Relaxed structures from a DFT study of Se on Al's site at the top of the slip by 1/6[11-2] on (111) in Al (Fm-3m)

They can include metastable forms and reference structures, such as a clean host or a free molecule. Learned potentials proposed many of the starting structures, and made any amorphous part.

A guest at one site (Al119Se), relaxed in r2SCAN with the slip held:
120
Lattice="8.4746 -4.8928 0 0 9.7857 0 -0.5367 1.3211 23.1766" pbc="T T T"
Al 5.65 -1.633 1.095
Al 1.412 0.815 1.096
Al 4.236 0.814 1.094
Al 7.064 0.816 1.094
Al 0 3.261 1.096
Al 2.824 3.263 1.097
Al 5.649 3.262 1.097
Al 1.412 5.709 1.095
Al 4.238 5.708 1.094
Al 7.062 5.709 1.094
Al 0.001 8.154 1.094
Al 2.825 8.155 1.097
Al 4.237 -0.817 3.393
Al 7.065 -0.818 3.395
Al -0.003 1.63 3.399
Al 2.822 1.633 3.389
Al 5.652 1.631 3.393
Al 1.413 4.081 3.4
Al 4.238 4.082 3.398
Al 7.06 4.074 3.397
Al 0.002 6.521 3.405
Al 2.827 6.527 3.397
Al 5.653 6.523 3.405
Al 1.407 8.969 3.397
Al 7.069 -2.451 5.714
Al 2.823 0.001 5.69
Al 5.663 -0.007 5.696
Al 1.414 2.447 5.695
Al 4.233 2.448 5.69
Al 7.054 2.443 5.712
Al 0.005 4.891 5.714
Al 2.828 4.9 5.711
Al 5.645 4.891 5.714
Al 1.411 7.346 5.712
Al 4.236 7.344 5.711
Al -0.009 9.78 5.707
Al 4.271 0.794 7.948
Al 5.668 -1.635 8.02
Al 1.385 0.802 7.974
Al 7.074 0.804 8.018
Al 0.026 3.249 8.037
Al 2.823 3.293 7.988
Al 5.625 3.251 8.025
Al 1.418 5.729 8.01
Al 4.24 5.734 8.018
Al 7.046 5.696 8.017
Al -0.026 8.145 8.015
Al 2.824 8.175 8.022
Al 4.255 -0.893 10.347
Al 7.031 -0.792 10.339
Se 3.066 1.464 10.322
Al -0.042 1.643 10.34
Al 5.72 1.667 10.345
Al 1.373 4.124 10.338
Al 4.194 4.131 10.343
Al 7.009 4.097 10.343
Al 0.002 6.542 10.33
Al 5.641 6.521 10.347
Al 2.791 6.555 10.338
Al 1.334 8.977 10.333
Al 5.121 -1.948 12.745
Al 7.949 -1.937 12.713
Al 0.847 0.486 12.749
Al 6.513 0.502 12.73
Al 2.288 2.948 12.726
Al 7.937 2.938 12.726
Al 5.126 2.964 12.746
Al 0.88 5.41 12.736
Al 3.696 5.41 12.731
Al 6.522 5.398 12.742
Al 2.299 7.869 12.716
Al 3.703 0.491 12.803
Al 7.935 -3.569 15.047
Al 6.526 -1.125 15.046
Al 7.937 1.318 15.047
Al 0.877 3.766 15.036
Al 0.874 8.657 15.047
Al 3.702 -1.132 15.067
Al 2.286 1.323 15.06
Al 5.117 1.324 15.069
Al 3.699 3.772 15.052
Al 6.529 3.766 15.053
Al 2.287 6.221 15.05
Al 5.111 6.211 15.056
Al 2.286 4.585 17.35
Al 6.524 -2.758 17.358
Al 2.286 -0.311 17.361
Al 5.116 -0.31 17.36
Al 7.938 -0.31 17.357
Al 0.873 2.141 17.357
Al 3.7 2.139 17.363
Al 6.53 2.139 17.362
Al 5.116 4.582 17.356
Al 7.939 4.583 17.356
Al 0.875 7.027 17.356
Al 3.7 7.026 17.364
Al 5.113 -1.943 19.667
Al 7.937 -1.94 19.665
Al 0.875 0.506 19.663
Al 3.702 0.505 19.663
Al 6.528 0.506 19.665
Al 2.289 2.953 19.663
Al 5.115 2.953 19.663
Al 7.939 2.953 19.668
Al 0.875 5.399 19.662
Al 3.699 5.397 19.663
Al 6.524 5.399 19.665
Al 2.287 7.844 19.666
Al 7.936 -3.573 21.967
Al 3.7 -1.126 21.967
Al 6.525 -1.125 21.967
Al 2.287 1.32 21.965
Al 5.115 1.321 21.966
Al 7.939 1.321 21.966
Al 0.874 3.768 21.968
Al 3.702 3.768 21.967
Al 6.526 3.768 21.967
Al 2.288 6.215 21.965
Al 5.113 6.214 21.967
Al 0.876 8.66 21.967

A guest at one site (Al119Se), relaxed in r2SCAN with the slip held:
120
Lattice="8.4746 -4.8928 0 0 9.7857 0 -0.5367 1.3211 23.1766" pbc="T T T"
Al 5.654 -1.634 1.093
Al 1.412 0.817 1.094
Al 4.24 0.816 1.094
Al 7.062 0.816 1.1
Al 0 3.264 1.093
Al 2.826 3.265 1.095
Al 5.645 3.259 1.093
Al 1.412 5.713 1.091
Al 4.238 5.707 1.1
Al 7.061 5.709 1.092
Al -0.002 8.153 1.092
Al 2.825 8.152 1.093
Al 4.25 -0.823 3.393
Al 7.07 -0.817 3.406
Al 0.005 1.631 3.395
Al 2.821 1.63 3.396
Al 5.642 1.626 3.407
Al 1.412 4.093 3.394
Al 4.228 4.074 3.408
Al 7.045 4.067 3.387
Al 0 6.532 3.405
Al 2.827 6.529 3.406
Al 5.658 6.519 3.406
Al 1.414 8.973 3.395
Al -0.048 9.759 5.645
Al 7.079 -2.454 5.72
Al 2.872 -0.025 5.66
Al 5.665 -0.011 5.717
Al 4.217 2.435 5.727
Al 7.047 2.44 5.716
Al 1.413 2.5 5.66
Al 0.002 4.911 5.715
Al 2.823 4.911 5.717
Al 5.636 4.883 5.715
Al 4.254 7.331 5.717
Al 1.413 7.355 5.72
Se 1.358 0.782 7.812
Al 5.651 -1.622 8.03
Al 4.28 0.831 8.036
Al 7.066 0.817 8.026
Al -0.019 3.3 8.03
Al 2.859 3.292 8.036
Al 5.664 3.27 8.025
Al 1.42 5.704 8.03
Al 4.239 5.711 8.025
Al 7.015 5.727 8.027
Al -0.008 8.105 8.027
Al 2.848 8.119 8.031
Al 4.207 -0.799 10.333
Al 5.672 1.646 10.349
Al 1.412 4.044 10.334
Al 4.261 4.089 10.35
Al 7.092 4.094 10.316
Al 0.004 6.499 10.346
Al 5.629 6.539 10.345
Al 7.04 -0.81 10.353
Al -0.013 1.638 10.375
Al 2.837 1.638 10.375
Al 2.817 6.503 10.352
Al 1.414 8.956 10.374
Al 5.111 -1.938 12.731
Al 7.936 -1.939 12.733
Al 3.701 0.501 12.744
Al 6.524 0.507 12.738
Al 2.287 2.956 12.743
Al 5.11 2.95 12.734
Al 7.938 2.955 12.715
Al 0.876 5.396 12.732
Al 3.701 5.397 12.738
Al 6.529 5.396 12.714
Al 2.287 7.842 12.731
Al 0.884 0.508 12.752
Al 7.934 -3.57 15.048
Al 7.938 1.323 15.046
Al 6.526 3.767 15.041
Al 5.114 6.212 15.046
Al 0.875 8.655 15.048
Al 3.701 -1.128 15.05
Al 6.524 -1.123 15.053
Al 2.291 1.322 15.058
Al 5.115 1.324 15.054
Al 0.874 3.77 15.05
Al 3.703 3.767 15.052
Al 2.288 6.211 15.053
Al 6.523 -2.755 17.356
Al 2.288 -0.312 17.354
Al 5.114 -0.309 17.356
Al 7.936 -0.307 17.355
Al 0.875 2.138 17.356
Al 3.703 2.138 17.357
Al 6.527 2.136 17.356
Al 2.288 4.584 17.356
Al 5.113 4.584 17.355
Al 7.938 4.582 17.353
Al 0.876 7.028 17.357
Al 3.701 7.027 17.357
Al 5.112 -1.94 19.662
Al 7.937 -1.941 19.664
Al 0.875 0.504 19.661
Al 3.701 0.506 19.662
Al 6.526 0.506 19.661
Al 2.289 2.952 19.663
Al 5.115 2.953 19.662
Al 7.938 2.951 19.663
Al 0.876 5.399 19.661
Al 3.7 5.399 19.662
Al 6.524 5.398 19.664
Al 2.288 7.844 19.663
Al 7.939 -3.572 21.966
Al 3.7 -1.127 21.966
Al 6.525 -1.125 21.964
Al 2.288 1.32 21.967
Al 5.114 1.322 21.965
Al 7.938 1.322 21.965
Al 0.875 3.769 21.966
Al 3.7 3.768 21.965
Al 6.526 3.767 21.965
Al 2.289 6.214 21.964
Al 5.113 6.214 21.965
Al 0.876 8.661 21.966

A guest at one site (Al119Se), relaxed in r2SCAN with the slip held:
120
Lattice="8.4746 -4.8928 0 0 9.7857 0 -0.5367 1.3211 23.1766" pbc="T T T"
Al 5.655 -1.632 1.096
Al 1.412 0.815 1.076
Al 4.241 0.813 1.097
Al 7.066 0.811 1.097
Al 0.001 3.262 1.075
Al 2.824 3.262 1.077
Al 5.645 3.262 1.096
Al 1.413 5.713 1.097
Al 4.234 5.705 1.096
Al 7.058 5.705 1.097
Al 0.001 8.159 1.095
Al 2.822 8.158 1.095
Al 4.255 -0.824 3.399
Al 7.088 -0.829 3.415
Al -0.017 1.622 3.367
Al 2.841 1.623 3.366
Al 5.665 1.619 3.4
Al 1.413 4.096 3.366
Al 4.212 4.063 3.414
Al 7.045 4.069 3.399
Al 0.003 6.543 3.399
Al 2.822 6.543 3.398
Al 5.634 6.512 3.399
Al 1.413 8.998 3.415
Al 7.019 -2.449 5.712
Al 2.85 -0.034 5.712
Al 5.652 -0.001 5.713
Al 4.28 2.443 5.71
Al 7.063 2.446 5.711
Al -0.016 4.932 5.71
Al 2.841 4.932 5.709
Al 5.648 4.892 5.712
Al 1.413 7.342 5.713
Al 4.236 7.34 5.711
Al -0.025 9.75 5.712
Se 1.412 2.444 5.846
Al 5.632 -1.616 8.022
Al 4.215 0.826 8.016
Al 7.043 0.823 8.022
Al 5.667 3.273 8.02
Al 1.412 5.685 8.016
Al 4.255 5.718 8.019
Al 7.085 5.72 8.014
Al 0.004 8.132 8.023
Al 2.821 8.135 8.024
Al 1.414 0.768 8.079
Al -0.041 3.286 8.079
Al 2.867 3.285 8.078
Al 4.227 -0.811 10.335
Al 5.644 1.635 10.337
Al 4.258 4.09 10.344
Al 7.07 4.081 10.331
Al -0.001 6.514 10.336
Al 2.825 6.517 10.338
Al 5.658 6.528 10.331
Al 7.046 -0.811 10.351
Al 0.002 1.632 10.359
Al 2.821 1.633 10.36
Al 1.414 4.074 10.358
Al 1.408 8.953 10.351
Al 5.113 -1.942 12.721
Al 7.938 -1.936 12.737
Al 0.879 0.502 12.738
Al 3.704 0.502 12.731
Al 6.525 0.512 12.731
Al 2.285 2.95 12.743
Al 5.111 2.952 12.727
Al 7.937 2.954 12.721
Al 0.874 5.404 12.731
Al 3.699 5.396 12.726
Al 6.525 5.398 12.722
Al 2.292 7.842 12.733
Al 7.937 -3.573 15.043
Al 3.701 -1.128 15.045
Al 6.523 -1.124 15.043
Al 2.289 1.319 15.048
Al 5.114 1.323 15.045
Al 7.937 1.324 15.043
Al 0.875 3.77 15.05
Al 3.702 3.768 15.042
Al 6.526 3.767 15.042
Al 2.289 6.213 15.044
Al 5.112 6.214 15.04
Al 0.876 8.659 15.044
Al 6.523 -2.757 17.349
Al 2.288 -0.312 17.349
Al 5.113 -0.309 17.349
Al 0.875 2.134 17.348
Al 3.702 2.137 17.349
Al 6.527 2.137 17.348
Al 5.114 4.584 17.349
Al 7.938 4.581 17.348
Al 0.876 7.031 17.349
Al 3.701 7.03 17.35
Al 7.935 -0.309 17.351
Al 2.29 4.583 17.351
Al 5.112 -1.94 19.654
Al 7.938 -1.942 19.656
Al 0.876 0.506 19.658
Al 3.7 0.503 19.655
Al 6.524 0.506 19.658
Al 2.287 2.951 19.656
Al 5.114 2.954 19.655
Al 7.937 2.953 19.654
Al 0.875 5.4 19.657
Al 3.701 5.399 19.658
Al 6.527 5.398 19.654
Al 2.29 7.844 19.654
Al 0.875 3.767 21.949
Al 7.934 -3.573 21.959
Al 3.701 -1.126 21.967
Al 6.523 -1.127 21.957
Al 2.29 1.32 21.959
Al 5.115 1.32 21.958
Al 7.94 1.324 21.959
Al 3.703 3.766 21.958
Al 6.526 3.767 21.967
Al 2.287 6.217 21.958
Al 5.111 6.213 21.957
Al 0.876 8.662 21.957

A guest at one site (Al119Se), relaxed in r2SCAN with the slip held:
120
Lattice="8.4746 -4.8928 0 0 9.7857 0 -0.5367 1.3211 23.1766" pbc="T T T"
Al 4.269 0.799 1.05
Al 2.825 3.298 1.049
Al 5.667 -1.639 1.096
Al 1.381 0.799 1.05
Al 7.078 0.803 1.096
Al 5.627 3.249 1.106
Al 0.022 3.251 1.106
Al 1.415 5.727 1.094
Al 4.234 5.728 1.095
Al 7.046 5.697 1.096
Al -0.017 8.147 1.097
Al 2.825 8.178 1.106
Se 2.821 1.629 3.338
Al 4.255 -0.853 3.407
Al 7.06 -0.814 3.406
Al -0.043 1.635 3.408
Al 5.693 1.635 3.407
Al 1.389 4.112 3.405
Al 4.262 4.112 3.406
Al 7.065 4.079 3.407
Al 0.001 6.523 3.406
Al 2.825 6.521 3.405
Al 5.649 6.525 3.406
Al 1.395 8.931 3.409
Al 7.047 -2.432 5.719
Al 5.623 0.014 5.706
Al 7.078 2.459 5.718
Al -0.018 4.901 5.718
Al 2.825 4.864 5.706
Al 5.668 4.9 5.718
Al 1.417 7.319 5.72
Al 4.234 7.32 5.72
Al 0.026 9.8 5.707
Al 2.824 -0.024 5.757
Al 1.391 2.456 5.757
Al 4.259 2.458 5.756
Al 5.644 -1.628 8.023
Al 1.415 0.816 8.044
Al 4.236 0.817 8.046
Al 7.056 0.817 8.023
Al -0.005 3.264 8.026
Al 2.826 3.261 8.045
Al 5.656 3.266 8.026
Al 1.413 5.703 8.024
Al 4.236 5.704 8.024
Al 7.068 5.71 8.022
Al 2.824 8.148 8.026
Al 0.005 8.157 8.023
Al 4.235 -0.818 10.348
Al 7.059 -0.813 10.347
Al -0.006 1.632 10.345
Al 5.655 1.634 10.347
Al 1.41 4.077 10.348
Al 4.245 4.081 10.346
Al 7.067 4.079 10.346
Al -0.001 6.523 10.336
Al 2.824 6.52 10.349
Al 5.648 6.525 10.335
Al 1.412 8.965 10.345
Al 2.825 1.632 10.361
Al 5.114 -1.945 12.731
Al 7.938 -1.939 12.73
Al 0.876 0.505 12.725
Al 3.702 0.503 12.733
Al 6.525 0.505 12.732
Al 7.938 2.95 12.729
Al 2.288 2.955 12.736
Al 5.113 2.952 12.729
Al 0.874 5.402 12.727
Al 3.7 5.397 12.732
Al 6.523 5.4 12.728
Al 2.29 7.845 12.733
Al 7.936 -3.572 15.044
Al 3.701 -1.127 15.046
Al 6.525 -1.125 15.044
Al 2.287 1.319 15.043
Al 5.114 1.322 15.045
Al 7.939 1.321 15.043
Al 0.874 3.769 15.046
Al 3.702 3.768 15.046
Al 6.526 3.768 15.042
Al 2.288 6.215 15.043
Al 5.113 6.214 15.044
Al 0.875 8.659 15.044
Al 6.525 -2.756 17.347
Al 5.113 -0.312 17.349
Al 7.937 -0.31 17.35
Al 0.876 2.136 17.349
Al 3.7 2.135 17.35
Al 6.527 2.138 17.348
Al 5.114 4.584 17.35
Al 7.939 4.582 17.347
Al 0.875 7.03 17.347
Al 3.702 7.029 17.347
Al 2.288 -0.309 17.351
Al 2.287 4.585 17.351
Al 2.287 2.953 19.648
Al 5.114 -1.942 19.661
Al 7.935 -1.942 19.652
Al 0.872 0.504 19.653
Al 3.703 0.503 19.654
Al 6.529 0.503 19.653
Al 5.116 2.951 19.652
Al 7.939 2.952 19.662
Al 0.876 5.402 19.654
Al 3.701 5.402 19.654
Al 6.522 5.396 19.652
Al 2.288 7.849 19.651
Al 2.288 1.323 21.948
Al 0.879 3.766 21.948
Al 3.699 3.767 21.948
Al 7.928 -3.578 21.959
Al 3.699 -1.119 21.965
Al 6.532 -1.129 21.965
Al 5.122 1.316 21.959
Al 7.944 1.317 21.967
Al 6.519 3.765 21.965
Al 2.288 6.225 21.959
Al 5.107 6.211 21.966
Al 0.876 8.667 21.965

A guest at one site (Al119Se), relaxed in r2SCAN with the slip held:
120
Lattice="8.4746 -4.8928 0 0 9.7857 0 -0.5367 1.3211 23.1766" pbc="T T T"
Al 5.647 -1.632 1.097
Se 1.434 0.828 1.119
Al 4.281 0.812 1.097
Al 7.062 0.814 1.098
Al -0.025 3.297 1.097
Al 2.843 3.301 1.096
Al 5.646 3.26 1.098
Al 1.41 5.706 1.097
Al 4.235 5.708 1.098
Al 7.02 5.706 1.098
Al -0.023 8.12 1.099
Al 2.843 8.115 1.1
Al 4.215 -0.804 3.398
Al 7.044 -0.807 3.408
Al -0.028 1.644 3.449
Al 5.665 1.643 3.408
Al 1.412 4.053 3.398
Al 4.255 4.085 3.408
Al 7.086 4.091 3.397
Al 0.003 6.504 3.409
Al 2.822 6.505 3.409
Al 5.634 6.536 3.408
Al 1.412 8.939 3.45
Al 2.853 1.646 3.454
Al 7.055 -2.442 5.719
Al 2.822 0 5.733
Al 5.644 0.003 5.715
Al 1.412 2.445 5.732
Al 7.067 2.449 5.715
Al 4.246 2.452 5.721
Al 0.001 4.888 5.716
Al 2.824 4.887 5.716
Al 5.656 4.895 5.715
Al 1.412 7.33 5.719
Al 4.232 7.343 5.714
Al 0.001 9.786 5.732
Al 5.646 -1.628 8.029
Al 1.413 0.815 8.036
Al 4.24 0.817 8.03
Al 7.061 0.816 8.022
Al -0.002 3.265 8.028
Al 2.829 3.264 8.029
Al 5.654 3.264 8.03
Al 1.413 5.705 8.031
Al 4.236 5.707 8.021
Al 7.058 5.709 8.029
Al -0.001 8.151 8.028
Al 2.825 8.151 8.028
Al 4.238 -0.816 10.341
Al 7.063 -0.813 10.342
Al 0.001 1.633 10.341
Al 2.824 1.632 10.342
Al 5.65 1.631 10.345
Al 1.413 4.077 10.339
Al 4.237 4.078 10.344
Al 7.063 4.077 10.341
Al -0.002 6.524 10.345
Al 2.825 6.522 10.343
Al 5.648 6.522 10.343
Al 1.414 8.969 10.34
Al 5.112 -1.94 12.726
Al 7.936 -1.941 12.727
Al 0.875 0.504 12.723
Al 3.701 0.505 12.725
Al 6.528 0.506 12.725
Al 2.289 2.953 12.726
Al 5.113 2.952 12.727
Al 7.937 2.951 12.727
Al 0.877 5.399 12.725
Al 3.701 5.4 12.727
Al 6.524 5.398 12.727
Al 2.288 7.844 12.726
Al 7.938 -3.573 15.041
Al 3.7 -1.127 15.039
Al 6.526 -1.126 15.041
Al 2.288 1.32 15.039
Al 5.114 1.321 15.039
Al 7.938 1.322 15.039
Al 0.875 3.769 15.041
Al 3.7 3.768 15.041
Al 6.526 3.767 15.039
Al 2.289 6.214 15.038
Al 5.113 6.214 15.038
Al 0.876 8.662 15.042
Al 6.523 -2.758 17.344
Al 2.29 -0.312 17.344
Al 5.116 -0.312 17.343
Al 7.939 -0.307 17.345
Al 0.875 2.137 17.336
Al 3.703 2.135 17.342
Al 2.288 4.586 17.344
Al 5.11 4.582 17.343
Al 7.934 4.582 17.345
Al 0.876 7.032 17.342
Al 6.527 2.137 17.352
Al 3.701 7.029 17.351
Al 7.94 -1.942 19.64
Al 0.875 0.507 19.641
Al 2.287 2.952 19.641
Al 5.119 -1.943 19.659
Al 3.707 0.502 19.655
Al 6.531 0.502 19.659
Al 5.107 2.951 19.658
Al 7.938 2.957 19.658
Al 0.876 5.407 19.655
Al 3.696 5.396 19.659
Al 6.519 5.394 19.657
Al 2.287 7.85 19.658
Al 7.914 -3.584 21.926
Al 2.313 1.309 21.922
Al 0.876 3.795 21.922
Al 3.718 -1.133 21.961
Al 6.549 -1.138 21.974
Al 5.129 1.309 21.962
Al 7.941 1.339 21.96
Al 3.677 3.754 21.973
Al 6.507 3.759 21.962
Al 2.285 6.234 21.96
Al 5.096 6.202 21.961
Al 0.876 8.686 21.974
